Relaxed crystal structures

SrCu4Al2 (I4/mcm), relaxed in r2SCAN:
{"group": "I4/mcm", "cell": {"a": 7.778, "c": 7.54}, "sites": [["Sr", "4a", 0, 0, 0.25], ["Cu", "16l", 0.1406, 0.6406, 0.1623], ["Al", "8h", 0.3466, 0.8466, 0]]}

SrNi4Sn2 (I4/mcm), relaxed in LDA:
{"group": "I4/mcm", "cell": {"a": 7.682, "c": 7.615}, "sites": [["Sr", "4a", 0, 0, 0.25], ["Ni", "16l", 0.136, 0.636, 0.1625], ["Sn", "8h", 0.3399, 0.8399, 0]]}

CaCu4Sn2 (I4/mcm), relaxed in r2SCAN:
{"group": "I4/mcm", "cell": {"a": 8.026, "c": 7.739}, "sites": [["Ca", "4a", 0, 0, 0.25], ["Cu", "16l", 0.1368, 0.6368, 0.1629], ["Sn", "8h", 0.3384, 0.8384, 0]]}

SrPd4Pb2 (I4/mcm), relaxed in r2SCAN:
{"group": "I4/mcm", "cell": {"a": 8.289, "c": 8.695}, "sites": [["Sr", "4a", 0, 0, 0.25], ["Pd", "16l", 0.1455, 0.6455, 0.1653], ["Pb", "8h", 0.3469, 0.8469, 0]]}

SrCu4In2 (I4/mcm), relaxed in r2SCAN:
{"group": "I4/mcm", "cell": {"a": 8.082, "c": 7.947}, "sites": [["Sr", "4a", 0, 0, 0.25], ["Cu", "16l", 0.1249, 0.6249, 0.1578], ["In", "8h", 0.3284, 0.8284, 0]]}
